Relaxed structures from a DFT study of an N vacancy near the interface of SiO2 on GaN(1-100)

They can include metastable forms and reference structures, such as a clean host or a free molecule. Learned potentials proposed many of the starting structures, and made any amorphous part.

A periodic cell (Ga160H8N159O140Si70, charge -3), relaxed in HSE06:
537
Lattice="12.7344 10.3688 0 -12.7344 10.3688 0 -0.7418 0.9081 25.2844" pbc="T T T"
N -1.859 4.698 0.424
N -1.823 15.092 0.407
Ga -1.859 2.722 0.609
N 4.507 4.999 0.561
Ga 1.378 8.052 0.618
N 10.849 9.892 0.644
N -11.281 10.022 0.606
N 1.451 10.04 0.605
Ga -1.791 13.112 0.606
N 4.576 15.174 0.64
Ga 1.404 18.415 0.618
Ga 1.355 2.796 0.687
N -5.021 4.588 0.702
N 1.359 4.755 0.674
Ga -1.823 7.948 0.664
Ga -5.014 8.042 0.718
Ga 7.729 7.98 0.714
N -1.891 9.894 0.653
Ga 1.425 13.16 0.696
N -4.992 15.104 0.674
N 1.405 15.11 0.676
Ga -1.802 18.305 0.663
Ga -8.181 8.049 0.818
Ga 4.556 8.048 0.801
N 4.612 10.016 0.837
Ga 4.598 13.22 0.814
N -8.13 9.957 0.871
N 7.695 9.97 0.909
Ga 7.722 13.042 0.947
N -5.054 9.963 0.977
Ga -8.127 13.329 1.073
Ga -5.012 13.172 1.28
Ga -0.208 0.241 1.5
Ga -0.265 5.426 1.482
Ga -0.234 10.619 1.504
Ga -0.25 15.79 1.472
N -0.281 2.184 1.582
Ga -3.405 5.359 1.557
Ga 6.13 5.378 1.645
Ga 2.956 5.49 1.58
N -3.397 7.295 1.637
N -0.202 7.38 1.593
N -0.173 12.562 1.584
Ga -3.403 15.745 1.556
Ga 2.971 15.833 1.606
N -3.375 17.699 1.645
N -0.181 17.743 1.589
Ga -6.564 5.402 1.663
N -6.579 7.323 1.698
N 2.903 7.445 1.661
N 6.151 7.381 1.687
Ga 2.979 10.638 1.699
Ga 9.342 10.559 1.728
Ga -9.736 10.656 1.718
N 9.381 12.505 1.734
N -9.912 12.566 1.706
N 2.994 12.587 1.694
N 2.917 17.762 1.685
Ga -3.41 10.601 1.755
Ga 6.144 10.605 1.846
N -3.178 12.507 1.75
N 6.113 12.55 1.842
Ga -6.615 10.737 2
Ga -6.643 13.082 3.009
Ga -0.218 2.811 3.417
N -3.385 4.746 3.424
N -0.24 4.779 3.357
N 2.953 4.815 3.429
Ga -0.213 8.006 3.429
N -0.211 9.969 3.383
Ga -0.231 13.184 3.42
N -3.374 15.141 3.427
N -0.225 15.151 3.354
N 2.969 15.15 3.444
Ga -0.198 18.369 3.426
N -0.205 20.333 3.381
Ga -3.364 2.797 3.525
Ga 3 2.838 3.488
Ga -6.573 7.931 3.547
Ga -9.786 8.012 3.508
Ga -3.39 7.961 3.473
Ga 2.938 8.015 3.498
Ga 6.157 7.952 3.524
Ga 9.352 7.957 3.481
N -3.374 9.897 3.548
N 9.355 9.923 3.535
N -9.77 9.951 3.523
N 2.959 9.978 3.509
Ga -3.405 13.163 3.534
Ga 2.965 13.2 3.511
N 6.154 15.136 3.506
N -6.591 15.228 3.5
N 6.148 9.928 3.622
Ga 6.149 13.192 3.614
N -6.572 9.799 3.731
Ga -1.791 5.407 4.347
Ga 1.356 5.417 4.331
Ga -1.796 15.774 4.344
Ga 1.35 15.785 4.339
N -1.776 2.168 4.42
N 1.346 2.202 4.395
Ga -4.959 5.384 4.399
Ga 4.562 5.411 4.375
N -8.212 7.329 4.441
N -4.95 7.305 4.44
N -1.777 7.352 4.399
N 1.346 7.376 4.414
N 4.52 7.389 4.432
N 7.774 7.359 4.433
Ga -11.366 10.62 4.368
Ga -8.159 10.622 4.436
Ga -1.787 10.598 4.383
Ga 1.344 10.611 4.372
Ga 10.97 10.581 4.38
N -1.752 12.547 4.433
N -8.178 12.553 4.425
N 1.36 12.565 4.392
Ga -4.994 15.744 4.369
Ga 4.541 15.775 4.408
N -1.767 17.731 4.399
N 1.354 17.733 4.421
Ga -4.978 10.592 4.463
Ga 4.539 10.591 4.459
Ga 7.768 10.571 4.455
N -4.918 12.497 4.494
N 4.538 12.549 4.469
N 7.774 12.534 4.46
Ga -1.789 2.817 6.236
Ga 1.375 2.827 6.211
N -4.972 4.757 6.249
N -1.799 4.773 6.208
N 1.36 4.788 6.199
N 4.555 4.791 6.244
Ga -1.784 8.003 6.23
Ga 1.368 8.006 6.244
N -11.367 9.965 6.223
N -1.782 9.953 6.237
N 1.366 9.964 6.222
N 10.954 9.953 6.232
Ga -8.146 13.197 6.202
Ga -4.978 13.175 6.233
Ga -1.802 13.187 6.239
Ga 1.359 13.193 6.22
N -4.968 15.143 6.245
N -1.791 15.149 6.212
N 1.366 15.149 6.201
Ga -1.775 18.364 6.232
Ga 1.375 18.381 6.245
Ga -8.185 8.015 6.252
Ga -4.977 7.997 6.25
Ga 4.542 8 6.257
Ga 7.761 7.989 6.251
N -4.965 9.929 6.314
N 7.761 9.948 6.289
N -8.193 9.953 6.288
N 4.543 9.957 6.286
Ga 4.552 13.188 6.278
Ga 7.768 13.177 6.276
N 4.559 15.136 6.255
Ga -0.215 5.419 7.14
Ga 2.957 5.417 7.125
Ga -9.777 10.613 7.147
Ga -6.582 10.598 7.147
N -9.77 12.566 7.14
Ga -6.569 15.777 7.13
Ga -3.383 15.773 7.144
Ga -0.216 15.787 7.144
Ga 2.952 15.793 7.134
Ga 6.164 15.782 7.147
N -0.213 2.185 7.164
Ga -3.377 5.41 7.151
N -6.589 7.356 7.171
N -3.366 7.356 7.166
N -0.201 7.371 7.209
N 2.947 7.376 7.208
N 6.146 7.369 7.171
Ga -3.376 10.607 7.155
Ga -0.211 10.599 7.155
Ga 2.944 10.597 7.159
Ga 6.151 10.588 7.16
Ga 9.367 10.59 7.154
N 6.163 12.546 7.175
N 9.361 12.547 7.191
N -6.572 12.552 7.176
N -3.37 12.558 7.212
N -0.211 12.554 7.171
N 2.948 12.551 7.157
N -3.364 17.732 7.165
N -0.194 17.74 7.211
N 2.953 17.742 7.207
Ga -0.201 20.968 7.152
Ga -9.765 13.2 8.946
Ga -0.219 2.831 8.975
N -3.38 4.774 9.004
N -0.221 4.788 8.996
N 2.953 4.791 8.976
Ga -6.591 8.012 8.992
Ga -3.364 8.013 8.979
Ga -0.182 8.011 9.049
Ga 2.955 8.015 9.049
Ga 6.144 8.003 8.995
N -9.78 9.967 8.993
N -6.589 9.958 8.991
N -3.376 9.965 9.003
N -0.204 9.959 8.998
N 2.955 9.962 8.998
N 6.145 9.956 8.992
N 9.355 9.963 8.997
Ga -6.568 13.202 8.975
Ga -3.389 13.198 9.02
Ga -0.224 13.199 8.981
Ga 2.959 13.198 8.966
Ga 6.166 13.2 8.99
Ga 9.346 13.194 9.017
N -6.564 15.158 8.995
N -3.377 15.151 9.008
N -0.217 15.157 9
N 2.955 15.155 8.978
N 6.171 15.151 9
Ga -3.362 18.374 8.981
Ga -0.178 18.38 9.05
Ga 2.959 18.392 9.045
N -0.204 20.329 8.996
N -1.798 2.195 9.944
N 1.374 2.177 9.86
Ga -4.965 5.402 9.928
Ga -1.804 5.409 9.944
Ga 1.372 5.449 9.9
Ga 4.559 5.432 9.864
N -4.97 7.352 9.861
N 7.766 7.354 9.863
Ga -11.352 10.58 9.926
Ga -8.183 10.591 9.895
Ga -4.997 10.621 9.864
Ga -1.788 10.607 9.906
Ga 1.378 10.576 9.932
Ga 4.55 10.585 9.902
Ga 7.739 10.615 9.868
Ga 10.948 10.604 9.903
N 1.371 12.542 9.87
N 4.566 12.547 9.871
N -8.168 12.551 9.869
Ga -4.967 15.768 9.925
Ga -1.804 15.777 9.947
Ga 1.372 15.819 9.904
Ga 4.558 15.805 9.868
N -8.184 7.384 9.98
N -1.781 7.362 9.955
N 4.549 7.385 9.981
N -4.994 12.577 9.959
N -1.795 12.567 9.956
N 7.742 12.572 9.955
N -1.778 17.732 9.955
N 1.399 7.395 10.083
N 1.404 17.764 10.082
Ga 1.381 2.87 11.628
Ga -4.963 8.035 11.636
Ga 7.774 8.032 11.637
Ga 1.377 13.238 11.637
N 1.362 4.833 11.719
N 4.562 4.802 11.677
N -8.203 9.957 11.726
N -5.013 9.978 11.673
N -1.784 9.952 11.73
N 4.533 9.956 11.729
N 7.723 9.977 11.673
N 10.95 9.952 11.725
Ga -8.18 13.213 11.655
Ga 4.554 13.212 11.66
N 1.363 15.201 11.721
N 4.562 15.168 11.677
Ga -1.791 2.846 11.771
N -4.945 4.773 11.799
N -1.827 4.794 11.805
Ga -8.158 8.023 11.832
Ga -1.778 8.005 11.765
Ga 4.577 8.02 11.833
N -11.348 9.932 11.758
N 1.385 9.93 11.762
Ga -5.02 13.2 11.804
Ga -1.792 13.215 11.779
Ga 7.717 13.199 11.806
N -4.946 15.144 11.799
N -1.826 15.165 11.811
Ga -1.776 18.373 11.766
Ga 1.409 8.009 12.001
Ga 1.411 18.38 11.999
N -9.783 12.597 12.518
N 2.952 12.595 12.521
N -0.16 2.147 12.611
Ga 2.986 5.408 12.647
N -6.484 7.332 12.608
N 6.252 7.332 12.608
N -3.415 7.423 12.646
Ga -3.411 10.581 12.584
Ga 9.327 10.58 12.584
N -3.397 12.514 12.644
N -0.16 12.515 12.623
N 9.34 12.514 12.639
Ga -6.587 15.741 12.643
Ga 6.148 15.744 12.642
Ga 2.986 15.777 12.649
N -3.413 17.792 12.647
Ga -0.213 5.366 12.744
Ga -6.601 10.544 12.655
Ga -0.201 10.544 12.691
Ga 6.135 10.543 12.658
Ga -9.772 10.615 12.708
Ga 2.961 10.612 12.711
N -6.644 12.507 12.722
N 6.094 12.507 12.724
Ga -0.212 15.738 12.746
Ga -0.2 20.914 12.683
Ga -3.391 5.442 12.803
Ga -3.393 15.81 12.805
N -0.243 7.322 12.907
N -0.24 17.694 12.907
N 3.106 7.368 13.1
N 3.105 17.734 13.102
H -3.373 12.782 13.627
H 9.368 12.784 13.621
Si 0.042 2.761 14.237
O -0.186 4.339 14.249
O 2.885 4.446 14.152
Si -6.362 7.967 14.246
Si 6.377 7.966 14.246
Si -3.519 8.183 14.246
O -6.64 9.535 14.182
O 6.103 9.536 14.184
O -3.574 9.775 14.184
O 9.164 9.775 14.184
H -9.852 10.289 14.193
H 2.881 10.292 14.197
Si 0.046 13.136 14.245
Si -9.838 13.231 14.155
Si 2.899 13.229 14.158
O -6.749 14.775 14.176
O 2.893 14.813 14.152
O 5.985 14.778 14.175
Si -3.515 18.551 14.247
O -0.228 9.613 14.269
Si -6.98 13.205 14.319
Si 5.757 13.209 14.321
O -0.176 14.715 14.253
O -0.229 19.987 14.263
Si -0.588 8.076 14.505
Si -0.585 18.45 14.504
O -3.268 5.056 14.59
O -3.279 15.428 14.593
O 1.511 2.304 14.781
O -8.462 12.724 14.817
O 1.514 12.675 14.788
O 4.277 12.721 14.818
O -7.522 7.082 14.945
O 5.216 7.081 14.942
Si 3.64 7.487 14.868
O -4.906 7.606 14.886
O 7.832 7.606 14.886
O -2.132 7.761 14.934
Si 3.634 17.848 14.872
O -2.128 18.13 14.934
O -1.076 1.928 15.051
O -1.076 12.316 15.067
O -6.068 12.528 15.434
O 6.671 12.544 15.442
O -9.053 8.91 15.676
O 3.7 8.921 15.666
O 2.848 6.461 15.827
O 0.152 7.385 15.755
O 2.848 16.817 15.832
O 0.161 17.767 15.755
Si -3.369 4.729 16.156
Si -3.39 15.107 16.161
O -4.835 4.171 16.508
O -4.848 14.524 16.503
Si -1.373 2.299 16.588
O -2.36 3.542 16.58
Si -1.37 12.701 16.602
O -2.36 13.941 16.597
Si -5.476 13.091 16.819
Si 7.26 13.113 16.826
O -4.485 11.884 17.147
O 8.232 11.896 17.17
O 0.02 2.721 17.269
O -3.099 5.877 17.258
Si -8.843 9.155 17.279
Si 3.902 9.173 17.27
O 0.024 13.136 17.276
O -3.152 16.266 17.259
Si 0.1 7.595 17.371
O -1.958 11.438 17.41
O 10.757 11.409 17.391
Si 0.091 17.959 17.373
Si 2.791 6.426 17.457
Si 2.778 16.781 17.46
O 0.405 9.17 17.566
O -9.944 10.284 17.647
O 2.796 10.305 17.619
O 0.398 19.53 17.596
O 1.252 6.597 17.92
O 3.634 7.718 17.94
O 1.239 16.955 17.919
O -9.109 7.7 17.954
O -7.456 9.622 17.992
O 5.282 9.639 18.001
O 3.425 5.107 18.128
O -6.457 13.342 18.056
O 6.28 13.384 18.062
O 3.403 15.458 18.136
O -1.242 7.3 18.196
Si -3.372 11.473 18.198
Si 9.359 11.479 18.203
O -1.26 17.657 18.176
Si -11.29 9.983 18.494
Si 1.447 10.001 18.462
Si -2.607 6.555 18.633
Si -2.63 16.929 18.631
Si 0.447 2.508 18.809
O -3.705 10.042 18.779
O 9.012 10.063 18.809
Si 0.428 12.889 18.818
O 0.815 11.347 19.035
O 1.674 3.458 19.079
O -3.79 7.534 19.12
O -11.912 11.337 19.061
O 1.644 13.838 19.142
O -3.792 17.924 19.138
Si 3.109 4.065 19.34
O -3.319 12.618 19.336
O 9.449 12.64 19.324
Si 3.102 14.411 19.345
O -8.562 13.237 19.429
O 4.153 13.199 19.391
Si -6.983 12.954 19.526
Si 5.739 12.963 19.515
Si -7.109 9.863 19.587
Si 5.626 9.884 19.596
O 1.856 9.027 19.653
O 1.852 19.375 19.686
O -0.75 2.953 19.772
Si -4.181 8.923 19.824
O -6.697 11.402 19.805
O 6.064 11.421 19.799
O -0.785 13.307 19.771
O -2.296 5.632 19.947
Si 8.552 8.937 19.852
O -2.307 15.996 19.931
O -5.795 8.999 20.018
O 6.934 9.016 20.049
Si -2.109 2.411 20.433
Si -2.143 12.777 20.444
O -8.42 9.584 20.51
O 4.299 9.653 20.513
O -6.287 13.781 20.726
O 6.395 13.806 20.733
O 3.072 4.767 20.777
Si 2.925 8.819 20.829
O 3.132 15.085 20.796
O 3.406 7.303 20.855
Si -9.807 8.794 20.855
O 10.913 11.29 20.94
O 3.345 17.628 20.934
O -1.85 11.295 20.973
O -4.566 15.716 21.148
O -4.559 5.328 21.154
O 5.47 5.772 21.222
O -3.324 9.118 21.192
O 9.432 9.133 21.209
O 5.49 16.195 21.23
Si -2.959 5.097 21.34
Si -2.967 15.479 21.335
O -2.617 3.517 21.482
Si 3.879 5.936 21.519
O -2.643 13.894 21.481
Si 3.894 16.271 21.545
Si -6.026 15.144 21.562
Si 6.702 15.164 21.554
O -0.709 9.007 21.8
Si -2.053 9.932 21.816
O -0.666 19.376 21.785
Si -2.007 20.303 21.802
O 2.027 9.159 22.113
O -10.662 9.171 22.153
O -2.386 5.776 22.72
O -2.35 16.16 22.695
Si 0.565 9.303 22.802
Si 0.593 19.671 22.812
O 3.416 5.911 23.064
O -12.393 10.88 23.126
O 0.29 10.885 23.132
O 3.488 16.147 23.11
O -5.993 14.991 23.168
O 6.716 15.038 23.168
O -2.314 10.434 23.31
O 10.529 10.47 23.298
O 8.201 11.028 23.83
O 2.618 11.252 23.847
O -4.468 6.591 23.941
O 5.418 11.062 23.896
O -4.576 11.26 23.903
O -10.094 11.373 23.881
O -4.453 16.935 23.859
O 5.626 6.774 24.017
O -7.316 11.214 23.962
Si -2.865 6.464 24.127
O -7.11 6.789 24.127
Si -2.862 16.843 24.1
O 0.556 8.441 24.156
Si -5.829 16.206 24.247
O 0.555 18.794 24.157
Si -5.833 5.841 24.267
Si 4.034 6.717 24.329
Si 9.726 11.41 24.3
Si -3.012 11.457 24.322
Si -11.644 11.683 24.288
Si 1.091 11.66 24.278
O -2.702 2.61 24.368
O 0.669 2.85 24.362
O -2.306 7.922 24.384
O 3.582 8.249 24.429
O -2.539 12.985 24.365
O 0.816 13.228 24.368
Si 4.038 16.964 24.389
O -2.327 18.316 24.362
O -9.266 8.063 24.539
H -5.689 8.712 24.49
H 7.059 8.695 24.482
Si 4.02 11.655 24.514
O 4.068 13.25 24.546
Si 6.85 11.518 24.559
Si -8.715 11.748 24.634
Si -5.922 11.671 24.706
O 6.935 13.092 24.664
O -8.706 13.329 24.786
H 0.654 5.996 24.994
O -5.907 13.226 24.97
H 0.697 16.36 24.999
